Relaxed structures from a DFT study of C on Se's site in free-standing monolayer GaSe

They can include metastable forms and reference structures, such as a clean host or a free molecule. Learned potentials proposed many of the starting structures, and made any amorphous part.

A slab (CGa72Se71, charge +2), relaxed in r2SCAN+rVV10:
144
Lattice="22.5035 0 0 -11.2517 19.4886 0 0 0 21" pbc="T T F"
Se 0.091 2.011 7.636
Se 18.465 2.038 7.801
Se 9.338 18.259 7.856
Se -9.26 18.307 8.028
Se 5.52 18.309 8.023
Se 14.915 2.175 8.148
Se 11.275 15.083 8.132
Ga 20.548 2.96 8.163
Se 16.895 5.495 8.231
Se -7.449 15.098 8.23
Se 3.7 15.079 8.219
Se 7.467 15.07 8.153
Se -5.602 18.403 8.234
Se 1.816 18.379 8.202
Se 11.176 2.172 8.28
Se 9.329 5.409 8.342
Se 13.102 5.43 8.278
Se 11.24 8.65 8.302
Se 15.015 8.667 8.323
Se 5.59 11.831 8.3
Se -5.591 11.854 8.317
Se 9.365 11.861 8.253
Se 13.145 11.877 8.259
Se -3.735 15.12 8.289
Se -0.022 15.108 8.288
Se -1.906 18.401 8.291
Se 7.383 2.178 8.369
Se 5.562 5.389 8.416
Se -0.035 8.548 8.446
Se -3.689 8.576 8.403
Se 7.465 8.624 8.353
Se -1.868 11.831 8.381
Se 1.847 11.822 8.358
Se 3.689 8.552 8.456
Se 3.509 2.204 8.636
Se 1.78 5.249 8.672
Ga 7.473 19.318 9.05
Ga 11.229 19.288 8.99
Ga 9.373 16.179 9.222
Ga 16.783 3.283 9.253
Ga 5.597 16.188 9.298
Ga 13.138 16.191 9.291
Ga 3.725 19.46 9.283
Ga 13.073 3.249 9.404
Se -1.888 4.966 9.404
Ga 7.489 12.95 9.401
Ga 11.252 12.963 9.382
Ga 15.013 12.96 9.434
Ga -5.613 16.231 9.414
Ga 1.863 16.219 9.398
Ga -7.505 19.38 9.408
Ga -0.019 19.48 9.421
Ga 9.318 3.242 9.491
Ga 7.48 6.484 9.541
Ga 11.227 6.5 9.472
Ga 14.96 6.506 9.454
Ga -5.614 9.721 9.512
Ga 5.607 9.708 9.528
Ga 9.366 9.731 9.468
Ga 13.113 9.745 9.462
Ga -3.745 12.975 9.49
Ga -0.002 12.972 9.504
Ga 3.74 12.955 9.457
Ga -1.878 16.227 9.452
Ga -3.773 19.472 9.475
Ga 1.329 2.981 9.56
Ga 5.557 3.256 9.609
Ga -1.871 9.713 9.612
Ga 1.854 9.709 9.592
Ga 3.759 6.425 9.675
Ga 18.531 6.538 9.691
Ga 0.161 6.58 9.829
Ga 0.12 0.422 11.334
C 0.35 2.524 11.329
Ga 18.845 0.026 11.462
Ga -1.405 3.504 11.572
Ga 15.056 0.014 11.711
Ga 16.959 3.315 11.677
Ga -9.411 16.331 11.722
Ga 5.675 16.299 11.728
Ga 9.451 16.371 11.653
Ga 13.17 3.255 11.836
Ga 11.256 13.033 11.815
Ga 7.539 13.053 11.832
Ga 1.908 16.267 11.831
Ga -7.476 19.423 11.83
Ga 11.283 0.007 11.852
Ga 9.394 3.249 11.926
Ga 11.262 6.509 11.904
Ga 15.006 6.5 11.896
Ga 9.392 9.776 11.901
Ga 13.12 9.769 11.895
Ga -7.521 13.032 11.866
Ga -3.756 13.019 11.92
Ga 0.02 13.027 11.935
Ga 3.791 13.042 11.887
Ga -5.622 16.262 11.852
Ga -1.862 16.254 11.884
Ga -3.747 19.484 11.909
Ga 5.677 3.311 12.026
Ga 7.533 6.519 11.978
Ga -5.625 9.766 11.954
Ga 1.891 9.796 12.031
Ga 5.656 9.784 11.961
Ga 3.831 6.512 12.104
Ga 18.723 6.543 12.111
Ga -1.867 9.778 12.05
Ga 0.064 6.645 12.248
Se 19.108 2.294 12.392
Ga 1.76 3.243 12.462
Se 9.544 18.682 12.605
Se 5.778 18.527 12.79
Se -9.542 18.597 12.768
Se 15.146 2.17 12.878
Se 7.588 15.299 12.876
Se 11.241 15.256 12.894
Se 11.315 2.164 13.027
Se 13.147 5.399 13.035
Se 9.397 11.972 13.014
Se 13.11 11.957 13.024
Se -7.563 15.249 12.958
Se -3.759 15.194 13.047
Se 0.04 15.211 13.045
Se 3.83 15.247 12.973
Se -1.842 18.422 13.04
Se 1.965 18.448 12.957
Se 3.746 2.109 13.083
Se 7.527 2.146 13.119
Se 16.856 5.333 13.074
Se -1.809 5.366 13.128
Se 9.414 5.413 13.095
Se 7.535 8.699 13.108
Se 11.261 8.678 13.064
Se 14.995 8.66 13.063
Se -5.652 11.954 13.069
Se -1.874 11.974 13.119
Se 1.923 11.992 13.106
Se 5.676 11.989 13.053
Se -5.635 18.405 13.068
Se 5.695 5.433 13.24
Se -3.76 8.707 13.215
Se 3.781 8.711 13.18
Se 0.023 8.8 13.315
Se 1.918 5.455 13.364

A slab (CGa72Se71, charge +2), relaxed in r2SCAN+rVV10:
144
Lattice="22.5035 0 0 -11.2517 19.4886 0 0 0 21" pbc="T T F"
Se 0.024 2.031 7.752
Se 18.524 2.062 7.933
Se 9.334 18.259 7.871
Se -9.273 18.322 8.034
Se 5.533 18.323 8.031
Se 14.907 2.163 8.131
Se 16.836 5.474 8.143
Se 11.27 15.09 8.136
Se 13.081 5.422 8.244
Se 9.362 11.862 8.236
Se 13.135 11.884 8.234
Se -7.462 15.116 8.219
Se 3.71 15.095 8.206
Se 7.469 15.075 8.157
Se -5.612 18.411 8.236
Se 1.822 18.384 8.197
Se 11.17 2.168 8.266
Ga 20.542 3.124 8.33
Se 9.321 5.403 8.324
Se 0.006 8.619 8.332
Se 7.465 8.618 8.332
Se 11.229 8.647 8.273
Se -3.733 8.652 8.291
Se 14.993 8.673 8.259
Se 5.594 11.834 8.28
Se -5.611 11.887 8.262
Se -1.869 11.874 8.301
Se 1.864 11.851 8.311
Se -3.741 15.14 8.26
Se -0.018 15.128 8.259
Se -1.91 18.408 8.279
Se 7.377 2.175 8.363
Se 5.563 5.377 8.394
Se -1.863 5.451 8.445
Se 3.701 8.551 8.406
Se 3.501 2.197 8.675
Se 1.804 5.218 8.659
Ga 11.215 19.283 9.015
Ga 7.483 19.309 9.084
Ga 16.759 3.295 9.226
Ga 9.372 16.18 9.232
Ga 5.601 16.196 9.298
Ga 13.132 16.202 9.292
Ga 3.728 19.462 9.283
Ga 13.069 3.248 9.381
Ga 11.219 6.497 9.445
Ga 14.951 6.511 9.391
Ga 18.617 6.513 9.439
Ga 9.363 9.729 9.447
Ga 13.107 9.743 9.423
Ga 16.867 9.745 9.437
Ga 7.488 12.946 9.391
Ga -3.751 12.983 9.437
Ga 3.745 12.965 9.433
Ga 11.247 12.96 9.37
Ga 15.005 12.969 9.407
Ga -5.617 16.234 9.402
Ga -1.879 16.231 9.429
Ga 1.865 16.222 9.384
Ga -7.512 19.37 9.422
Ga -0.02 19.48 9.411
Ga 9.314 3.24 9.477
Ga 7.473 6.478 9.521
Ga -1.869 9.735 9.488
Ga 1.867 9.729 9.528
Ga 5.605 9.704 9.499
Ga 0 12.98 9.454
Ga -3.774 19.472 9.471
Ga 1.327 2.978 9.604
Ga 5.561 3.259 9.61
Ga 3.762 6.432 9.642
Ga 0.072 6.575 9.627
Ga 0.145 0.332 11.367
C 0.388 2.435 11.398
Ga 7.594 19.435 11.497
Ga 16.903 3.334 11.648
Ga 15.056 0.006 11.712
Ga -9.402 16.306 11.727
Ga 5.667 16.279 11.731
Ga 9.452 16.345 11.666
Ga 11.283 0.001 11.841
Ga -1.346 3.28 11.835
Ga 13.165 3.252 11.815
Ga 14.994 6.508 11.83
Ga -7.514 13.013 11.839
Ga 7.537 13.038 11.822
Ga 11.256 13.015 11.802
Ga -5.615 16.245 11.84
Ga 1.906 16.256 11.817
Ga -7.467 19.394 11.845
Ga 9.397 3.245 11.912
Ga 11.26 6.506 11.877
Ga 18.711 6.505 11.863
Ga -5.631 9.754 11.872
Ga -1.863 9.765 11.924
Ga 5.651 9.777 11.933
Ga 9.391 9.768 11.88
Ga 13.12 9.761 11.857
Ga -3.753 13.002 11.868
Ga 0.015 13.013 11.886
Ga 3.783 13.028 11.863
Ga -1.861 16.244 11.862
Ga -3.741 19.477 11.905
Ga 5.693 3.309 12.026
Ga 7.53 6.513 11.96
Ga 0.048 6.62 12.041
Ga 1.892 9.784 11.964
Ga 3.849 6.522 12.064
Se 19.06 2.237 12.388
Ga 1.81 3.216 12.484
Se 9.551 18.643 12.656
Se 5.758 18.498 12.817
Se -9.519 18.555 12.81
Se 15.137 2.168 12.879
Se -7.55 15.222 12.948
Se 11.247 15.23 12.896
Se 7.581 15.278 12.879
Se 1.96 18.438 12.948
Se 11.317 2.161 13.013
Se -1.821 5.349 12.958
Se 13.156 5.401 13.001
Se 16.883 5.37 12.983
Se -3.743 8.637 13.049
Se 11.265 8.673 13.037
Se 15.003 8.655 13.012
Se -5.638 11.925 13.022
Se 13.117 11.94 12.999
Se 5.669 11.977 13.033
Se 9.396 11.958 13.002
Se -3.751 15.167 13.02
Se 0.035 15.19 13.017
Se 3.818 15.226 12.965
Se -1.837 18.408 13.029
Se 3.783 2.086 13.104
Se 7.54 2.14 13.116
Se 9.415 5.411 13.077
Se 3.77 8.711 13.147
Se 7.531 8.694 13.084
Se -1.876 11.935 13.051
Se 1.908 11.968 13.064
Se -5.619 18.383 13.07
Se 5.69 5.435 13.23
Se 1.887 5.47 13.248
Se 0.005 8.745 13.185

A slab (CGa72Se71), relaxed in r2SCAN+rVV10:
144
Lattice="22.5035 0 0 -11.2517 19.4886 0 0 0 21" pbc="T T F"
Se -0.11 2.102 7.834
Se 18.626 2.147 7.911
Se 9.297 18.306 7.911
Se -1.878 5.51 8.032
Se -9.294 18.356 8.032
Se 14.93 2.166 8.137
Se 16.846 5.435 8.122
Se 7.466 15.095 8.137
Se 11.255 15.12 8.122
Se 5.559 18.368 8.064
Se 11.177 2.17 8.239
Se 13.085 5.415 8.201
Se 11.224 8.646 8.231
Se -3.757 8.688 8.19
Se 0.013 8.653 8.224
Se 14.987 8.667 8.194
Se 5.592 11.843 8.239
Se -5.628 11.909 8.201
Se -1.875 11.908 8.216
Se 1.867 11.872 8.247
Se 9.356 11.873 8.201
Se 13.124 11.894 8.194
Se -7.482 15.139 8.19
Se -0.018 15.148 8.217
Se 3.718 15.121 8.178
Se -3.752 15.159 8.216
Se -5.626 18.422 8.223
Se -1.912 18.418 8.247
Se 1.827 18.396 8.178
Se 7.378 2.177 8.335
Se 9.318 5.401 8.288
Se 3.699 8.549 8.335
Se 7.461 8.617 8.288
Se 5.549 5.369 8.356
Se 3.503 2.201 8.616
Se 1.782 5.181 8.615
Ga 20.507 3.243 9.007
Ga 11.187 19.386 9.008
Ga 7.482 19.477 9.119
Ga 16.86 3.235 9.223
Ga 9.356 16.232 9.224
Ga 14.989 6.492 9.33
Ga 18.752 6.484 9.272
Ga 11.241 12.983 9.33
Ga 5.609 16.231 9.283
Ga 13.116 16.247 9.272
Ga 3.734 19.478 9.283
Ga 9.316 3.236 9.44
Ga 13.092 3.245 9.352
Ga -0.088 6.51 9.408
Ga 11.23 6.487 9.398
Ga -1.874 9.739 9.368
Ga 1.852 9.723 9.439
Ga 5.585 9.698 9.44
Ga 9.357 9.73 9.398
Ga 13.116 9.738 9.367
Ga 16.869 9.745 9.358
Ga -3.756 12.989 9.369
Ga -0.006 12.985 9.385
Ga 3.738 12.979 9.382
Ga 7.481 12.964 9.352
Ga 14.999 12.985 9.358
Ga -5.63 16.244 9.367
Ga -1.885 16.239 9.385
Ga 1.866 16.235 9.351
Ga -7.533 19.405 9.408
Ga -3.781 19.479 9.439
Ga -0.018 19.485 9.382
Ga 7.452 6.468 9.472
Ga 1.292 2.911 9.622
Ga 5.527 3.244 9.569
Ga 3.697 6.413 9.568
Ga 0.155 0.341 11.377
C 0.389 2.391 11.447
Ga -1.503 3.213 11.377
Ga 18.826 0.042 11.552
Ga 15.053 0.008 11.712
Ga 17.024 3.236 11.653
Ga -3.698 6.434 11.707
Ga -9.404 16.318 11.707
Ga 5.658 16.281 11.712
Ga 9.439 16.373 11.654
Ga 11.281 -0.001 11.812
Ga 13.185 3.245 11.782
Ga -0.049 6.543 11.838
Ga 11.273 6.495 11.829
Ga 15.03 6.483 11.761
Ga -5.617 9.73 11.788
Ga -1.871 9.746 11.803
Ga 13.135 9.749 11.799
Ga 9.386 9.764 11.829
Ga -7.509 13.007 11.788
Ga -3.754 12.99 11.8
Ga 0.004 12.999 11.817
Ga 3.764 13.018 11.812
Ga 7.527 13.044 11.782
Ga 11.254 13.023 11.761
Ga -5.622 16.244 11.802
Ga -1.868 16.24 11.817
Ga 1.898 16.254 11.783
Ga -7.485 19.422 11.838
Ga 9.397 3.24 11.872
Ga 7.513 6.503 11.907
Ga 1.867 9.754 11.871
Ga 5.629 9.767 11.872
Ga -3.747 19.477 11.871
Ga 5.663 3.294 11.986
Ga 3.808 6.506 11.985
Ga 1.766 3.184 12.496
Se 19.023 2.195 12.658
Se 9.537 18.625 12.659
Se -1.833 5.245 12.82
Se -9.502 18.528 12.82
Se 5.731 18.467 12.813
Se 15.129 2.173 12.856
Se 16.929 5.374 12.864
Se -3.733 8.6 12.91
Se 15.015 8.645 12.942
Se 13.118 11.929 12.942
Se -7.546 15.204 12.91
Se 3.799 15.204 12.928
Se 11.243 15.222 12.864
Se 7.571 15.264 12.856
Se 1.939 18.425 12.928
Se 11.315 2.163 12.975
Se 9.411 5.414 13.023
Se 13.17 5.405 12.951
Se -0.021 8.684 13.03
Se 7.519 8.692 13.023
Se 11.267 8.671 12.977
Se -5.632 11.906 12.951
Se -1.881 11.911 12.965
Se 1.887 11.94 12.99
Se 5.655 11.966 12.975
Se 9.391 11.951 12.951
Se -3.753 15.152 12.965
Se 0.023 15.171 12.963
Se -5.617 18.376 13.031
Se -1.843 18.401 12.99
Se 3.8 2.093 13.119
Se 7.538 2.144 13.071
Se 1.837 5.492 13.119
Se 3.751 8.705 13.071
Se 5.669 5.439 13.166

A slab (CGa72Se71), relaxed in r2SCAN+rVV10:
144
Lattice="22.5035 0 0 -11.2517 19.4886 0 0 0 21" pbc="T T F"
Se 0 2.165 8.067
Se 0 8.675 8.144
Se -5.615 18.4 8.148
Se 5.615 18.4 8.146
Se 3.758 2.164 8.159
Se 7.502 2.165 8.173
Se 11.252 2.166 8.182
Se 15.001 2.166 8.171
Se 18.747 2.164 8.158
Se -1.878 5.42 8.157
Se 1.877 5.42 8.158
Se 5.632 5.416 8.152
Se 9.378 5.413 8.181
Se 13.126 5.414 8.181
Se 16.872 5.416 8.154
Se -3.751 8.663 8.173
Se 3.751 8.663 8.17
Se 7.502 8.663 8.18
Se 11.252 8.662 8.182
Se 15.002 8.663 8.181
Se -5.627 11.91 8.183
Se -1.877 11.913 8.176
Se 1.876 11.913 8.175
Se 5.627 11.91 8.181
Se 9.376 11.909 8.181
Se 13.128 11.909 8.183
Se -7.5 15.157 8.174
Se -3.749 15.156 8.178
Se 0 15.158 8.179
Se 3.749 15.156 8.175
Se 7.501 15.158 8.172
Se 11.252 15.152 8.156
Se -9.373 18.402 8.165
Se -1.873 18.405 8.177
Se 1.873 18.406 8.176
Se 9.373 18.401 8.161
Ga -0.002 0.033 9.287
Ga 11.252 0 9.339
Ga -1.849 3.234 9.283
Ga 1.85 3.234 9.282
Ga 9.374 3.247 9.34
Ga 13.13 3.247 9.339
Ga 5.625 3.256 9.321
Ga 16.879 3.255 9.32
Ga -0.001 6.515 9.305
Ga 3.758 6.492 9.318
Ga 7.498 6.494 9.333
Ga 11.252 6.496 9.341
Ga 15.006 6.494 9.333
Ga 18.747 6.491 9.32
Ga -5.623 9.743 9.34
Ga -1.871 9.743 9.328
Ga 1.871 9.743 9.326
Ga 5.624 9.743 9.337
Ga 9.377 9.745 9.341
Ga 13.127 9.744 9.342
Ga -7.501 12.996 9.341
Ga -3.75 12.993 9.34
Ga 0 12.993 9.337
Ga 3.75 12.993 9.337
Ga 7.502 12.996 9.339
Ga 11.252 12.997 9.335
Ga -5.625 16.245 9.33
Ga -1.875 16.241 9.339
Ga 1.876 16.241 9.337
Ga 5.625 16.245 9.327
Ga 9.384 16.237 9.322
Ga 13.12 16.237 9.323
Ga -7.486 19.481 9.309
Ga -3.753 19.486 9.33
Ga 3.753 19.486 9.327
Ga 7.486 19.48 9.306
Ga 3.752 0.002 11.737
Ga 18.752 -0.001 11.734
Ga 5.584 3.254 11.748
Ga 16.919 3.253 11.748
Ga -0.001 6.498 11.732
Ga 3.736 6.457 11.746
Ga 18.769 6.457 11.748
Ga 9.402 16.272 11.749
Ga 7.491 0 11.762
Ga 11.252 0.001 11.77
Ga 15.012 0 11.76
Ga -0.001 0.244 11.773
Ga -1.663 3.125 11.767
Ga 1.662 3.125 11.765
Ga 9.364 3.246 11.772
Ga 13.14 3.246 11.771
Ga 7.491 6.49 11.766
Ga 11.252 6.495 11.773
Ga 15.012 6.491 11.766
Ga -5.617 9.735 11.772
Ga -1.869 9.735 11.76
Ga 1.87 9.735 11.759
Ga 5.617 9.734 11.77
Ga 9.375 9.745 11.773
Ga 13.129 9.745 11.774
Ga -7.505 13.005 11.774
Ga -3.751 12.992 11.771
Ga 0 12.99 11.769
Ga 3.751 12.992 11.768
Ga 7.505 13.004 11.771
Ga 11.252 13.004 11.768
Ga -5.631 16.25 11.763
Ga -1.877 16.242 11.771
Ga 1.878 16.242 11.769
Ga 5.631 16.25 11.76
Ga 13.102 16.272 11.751
C -0.002 2.165 12.142
Se 3.671 2.172 12.856
Se 7.467 2.167 12.914
Se 11.252 2.167 12.926
Se 15.036 2.167 12.913
Se 18.832 2.17 12.855
Se -1.839 5.342 12.854
Se 1.84 5.343 12.851
Se 5.613 5.406 12.924
Se 9.37 5.413 12.928
Se 13.133 5.412 12.928
Se 16.891 5.405 12.924
Se -3.734 8.631 12.912
Se 0 8.647 12.921
Se 3.735 8.631 12.911
Se 7.497 8.657 12.927
Se 11.252 8.662 12.933
Se 15.007 8.657 12.928
Se -5.627 11.909 12.928
Se -1.876 11.902 12.925
Se 1.876 11.901 12.923
Se 5.627 11.909 12.925
Se 9.378 11.916 12.928
Se 13.125 11.915 12.929
Se -7.519 15.186 12.916
Se -3.757 15.161 12.926
Se 0.001 15.158 12.929
Se 3.758 15.161 12.924
Se 7.519 15.186 12.913
Se 11.251 15.173 12.927
Se -5.638 18.414 12.924
Se -1.881 18.411 12.926
Se 1.882 18.41 12.925
Se 5.638 18.413 12.921
Se -9.419 18.472 12.856
Se 9.418 18.47 12.856

A slab (CGa72Se71, net moment 2 μB), relaxed in r2SCAN+rVV10:
144
Lattice="22.5035 0 0 -11.2517 19.4886 0 0 0 21" pbc="T T F"
Se 0.027 2.168 8.069
Se 3.765 2.171 8.129
Se 1.889 5.427 8.11
Se 5.613 18.397 8.148
Se 9.37 18.404 8.143
Se 7.509 2.168 8.169
Se 11.255 2.167 8.175
Se 14.999 2.163 8.175
Se 18.757 2.153 8.188
Se -1.861 5.41 8.221
Se 5.633 5.419 8.158
Se 9.379 5.415 8.174
Se 13.125 5.414 8.175
Se 16.874 5.415 8.193
Se -3.75 8.669 8.178
Se 0.004 8.677 8.151
Se 3.755 8.667 8.169
Se 7.503 8.664 8.174
Se 11.252 8.663 8.181
Se 15.002 8.664 8.177
Se -5.626 11.91 8.176
Se -1.875 11.914 8.171
Se 1.877 11.915 8.168
Se 5.628 11.912 8.175
Se 9.376 11.909 8.174
Se 13.128 11.909 8.177
Se -7.496 15.154 8.176
Se -3.747 15.156 8.171
Se 0 15.159 8.173
Se 3.748 15.156 8.17
Se 7.499 15.157 8.174
Se 11.25 15.154 8.18
Se -9.378 18.413 8.199
Se -5.614 18.401 8.156
Se -1.87 18.405 8.168
Se 1.872 18.405 8.171
Ga -0.021 0.038 9.317
Ga 3.772 0.022 9.307
Ga 7.505 0.001 9.324
Ga 11.251 0 9.333
Ga -1.822 3.204 9.301
Ga 5.619 3.25 9.313
Ga 9.376 3.249 9.334
Ga 13.125 3.249 9.337
Ga 16.88 3.236 9.324
Ga 1.885 3.261 9.313
Ga -3.747 6.504 9.324
Ga 0.052 6.513 9.309
Ga 3.744 6.487 9.312
Ga 7.498 6.496 9.33
Ga 11.248 6.496 9.338
Ga 14.99 6.502 9.337
Ga -5.629 9.748 9.339
Ga -1.863 9.75 9.328
Ga 1.879 9.749 9.324
Ga 5.626 9.745 9.334
Ga 9.373 9.745 9.338
Ga 13.125 9.746 9.34
Ga -7.501 12.991 9.338
Ga -3.749 12.994 9.335
Ga 0.003 12.994 9.332
Ga 3.752 12.993 9.333
Ga 7.501 12.993 9.336
Ga 11.249 12.988 9.335
Ga -9.374 16.241 9.322
Ga -5.62 16.245 9.328
Ga -1.874 16.243 9.332
Ga 1.875 16.24 9.332
Ga 5.621 16.241 9.327
Ga 9.373 16.256 9.321
Ga 3.751 19.479 9.328
Ga 7.491 19.456 9.317
Ga 3.753 0.026 11.744
Ga 5.575 3.247 11.745
Ga 0.042 6.495 11.743
Ga 3.719 6.452 11.746
Ga 7.504 19.468 11.745
Ga 7.496 0.003 11.756
Ga 11.25 0 11.764
Ga -0.021 0.257 11.79
Ga -1.644 3.101 11.808
Ga 1.667 3.135 11.751
Ga 9.363 3.247 11.765
Ga 13.13 3.247 11.769
Ga 16.909 3.236 11.759
Ga -3.732 6.476 11.761
Ga 7.489 6.492 11.761
Ga 11.246 6.494 11.77
Ga 14.992 6.5 11.767
Ga -5.624 9.743 11.77
Ga -1.863 9.743 11.76
Ga 1.877 9.741 11.756
Ga 5.618 9.736 11.765
Ga 9.37 9.745 11.77
Ga 13.125 9.747 11.772
Ga -7.504 13 11.77
Ga -3.749 12.995 11.766
Ga 0.003 12.992 11.764
Ga 3.751 12.992 11.764
Ga 7.503 13 11.768
Ga 11.248 12.993 11.766
Ga -5.625 16.25 11.759
Ga -1.876 16.244 11.764
Ga 1.876 16.24 11.764
Ga 5.625 16.246 11.759
Ga -9.392 16.273 11.757
Ga 9.388 16.285 11.755
Ga 3.757 19.48 11.76
C 0.026 2.167 12.21
Se -1.831 5.35 12.82
Se -9.415 18.471 12.837
Se 3.682 2.179 12.876
Se 7.472 2.17 12.905
Se 11.249 2.166 12.923
Se 15.022 2.162 12.912
Se 18.823 2.159 12.85
Se 1.854 5.35 12.893
Se 5.612 5.408 12.91
Se 9.369 5.413 12.925
Se 13.127 5.412 12.931
Se 16.885 5.407 12.898
Se -3.737 8.647 12.911
Se 3.739 8.635 12.905
Se 0.005 8.655 12.915
Se 7.496 8.658 12.925
Se 11.249 8.662 12.928
Se 15.004 8.662 12.931
Se -5.625 11.912 12.927
Se -1.874 11.907 12.922
Se 1.877 11.906 12.921
Se 5.626 11.909 12.923
Se 9.375 11.913 12.929
Se 13.125 11.915 12.929
Se -7.512 15.178 12.91
Se -3.754 15.161 12.922
Se -0.001 15.159 12.923
Se 3.753 15.158 12.921
Se 7.512 15.179 12.91
Se 11.248 15.171 12.904
Se -5.634 18.414 12.909
Se -1.879 18.41 12.922
Se 1.877 18.408 12.921
Se 5.629 18.407 12.925
Se 9.409 18.461 12.888

A slab (CGa72Se71, charge +1, net moment 1 μB), relaxed in r2SCAN+rVV10:
144
Lattice="22.5035 0 0 -11.2517 19.4886 0 0 0 21" pbc="T T F"
Se -0.08 2.08 7.821
Se 9.312 18.283 7.892
Se 18.622 2.125 8.008
Se -9.286 18.344 8.023
Se 5.546 18.348 8.043
Se 14.919 2.161 8.128
Se 16.842 5.449 8.135
Se 7.467 15.086 8.139
Se 11.261 15.108 8.12
Se 11.177 2.169 8.24
Se 13.084 5.417 8.208
Se -1.863 5.5 8.205
Se 11.228 8.647 8.239
Se -3.748 8.686 8.21
Se 0.017 8.651 8.246
Se 14.991 8.671 8.207
Se 5.594 11.839 8.246
Se -5.621 11.902 8.216
Se -1.871 11.897 8.239
Se 9.36 11.869 8.206
Se 13.129 11.89 8.2
Se -7.474 15.131 8.191
Se -0.016 15.14 8.224
Se 3.716 15.111 8.183
Se -3.746 15.152 8.222
Se -5.618 18.415 8.217
Se -1.908 18.414 8.248
Se 1.826 18.39 8.179
Se 7.384 2.176 8.334
Se 9.322 5.403 8.291
Se 7.465 8.619 8.294
Se 1.869 11.867 8.264
Se 5.56 5.375 8.359
Se 3.702 8.55 8.355
Se 3.522 2.195 8.604
Se 1.8 5.189 8.622
Ga 20.557 3.186 8.927
Ga 11.2 19.344 9.004
Ga 7.479 19.384 9.109
Ga 16.804 3.256 9.224
Ga 9.363 16.207 9.223
Ga 14.969 6.505 9.347
Ga 18.702 6.515 9.323
Ga 11.244 12.974 9.337
Ga 5.606 16.214 9.283
Ga 13.123 16.23 9.27
Ga 3.73 19.468 9.277
Ga 9.318 3.239 9.445
Ga 13.081 3.248 9.356
Ga 11.227 6.492 9.407
Ga -1.868 9.74 9.401
Ga 9.361 9.73 9.408
Ga 13.113 9.741 9.379
Ga 16.867 9.748 9.378
Ga -3.753 12.988 9.385
Ga -0.002 12.985 9.403
Ga 3.744 12.973 9.395
Ga 7.485 12.955 9.36
Ga 15 12.981 9.366
Ga -5.623 16.238 9.371
Ga -1.881 16.236 9.392
Ga 1.866 16.228 9.357
Ga -7.52 19.392 9.399
Ga -3.776 19.476 9.44
Ga -0.019 19.483 9.385
Ga 7.465 6.475 9.481
Ga -0.007 6.551 9.479
Ga 1.861 9.729 9.464
Ga 5.596 9.7 9.454
Ga 1.346 2.917 9.594
Ga 5.547 3.251 9.569
Ga 3.726 6.419 9.585
Ga 0.163 0.326 11.364
C 0.424 2.396 11.403
Ga -1.428 3.227 11.447
Ga 7.575 19.458 11.534
Ga 15.05 0.002 11.708
Ga 16.952 3.273 11.652
Ga -9.401 16.31 11.705
Ga 5.66 16.273 11.715
Ga 9.445 16.358 11.655
Ga 11.279 -0.001 11.815
Ga 13.17 3.25 11.787
Ga -3.739 6.476 11.752
Ga 11.267 6.5 11.839
Ga 15.007 6.499 11.779
Ga -5.623 9.74 11.81
Ga -1.866 9.755 11.837
Ga 9.388 9.765 11.84
Ga 13.13 9.754 11.812
Ga -7.511 13.009 11.798
Ga -3.753 12.997 11.816
Ga 0.009 13.005 11.834
Ga 3.773 13.019 11.825
Ga 7.532 13.039 11.79
Ga 11.256 13.018 11.769
Ga -5.62 16.245 11.806
Ga -1.865 16.242 11.824
Ga 1.9 16.252 11.789
Ga -7.478 19.418 11.827
Ga 9.396 3.243 11.878
Ga 7.523 6.509 11.917
Ga 0.01 6.587 11.9
Ga 1.877 9.764 11.899
Ga 5.64 9.77 11.887
Ga -3.744 19.477 11.872
Ga 5.674 3.301 11.987
Ga 3.828 6.513 12.004
Se 19.037 2.203 12.493
Ga 1.784 3.209 12.485
Se 9.548 18.627 12.659
Se -1.82 5.261 12.784
Se -9.502 18.536 12.809
Se 5.732 18.469 12.821
Se 15.122 2.166 12.865
Se 16.912 5.378 12.893
Se -7.546 15.211 12.916
Se 3.804 15.209 12.936
Se 11.248 15.223 12.869
Se 7.575 15.267 12.86
Se 1.944 18.428 12.929
Se 11.313 2.162 12.982
Se 9.414 5.413 13.035
Se 13.164 5.404 12.965
Se -3.734 8.616 12.956
Se 7.525 8.693 13.04
Se 11.268 8.672 12.991
Se 15.011 8.651 12.962
Se -5.634 11.913 12.967
Se -1.879 11.919 12.987
Se 1.894 11.949 13.01
Se 13.119 11.933 12.955
Se 5.661 11.968 12.991
Se 9.394 11.953 12.963
Se -3.752 15.159 12.977
Se 0.027 15.178 12.976
Se -5.62 18.382 13.032
Se -1.843 18.404 12.996
Se 3.792 2.095 13.102
Se 7.537 2.143 13.075
Se -0.013 8.709 13.086
Se 3.759 8.707 13.091
Se 5.679 5.437 13.179
Se 1.859 5.491 13.168
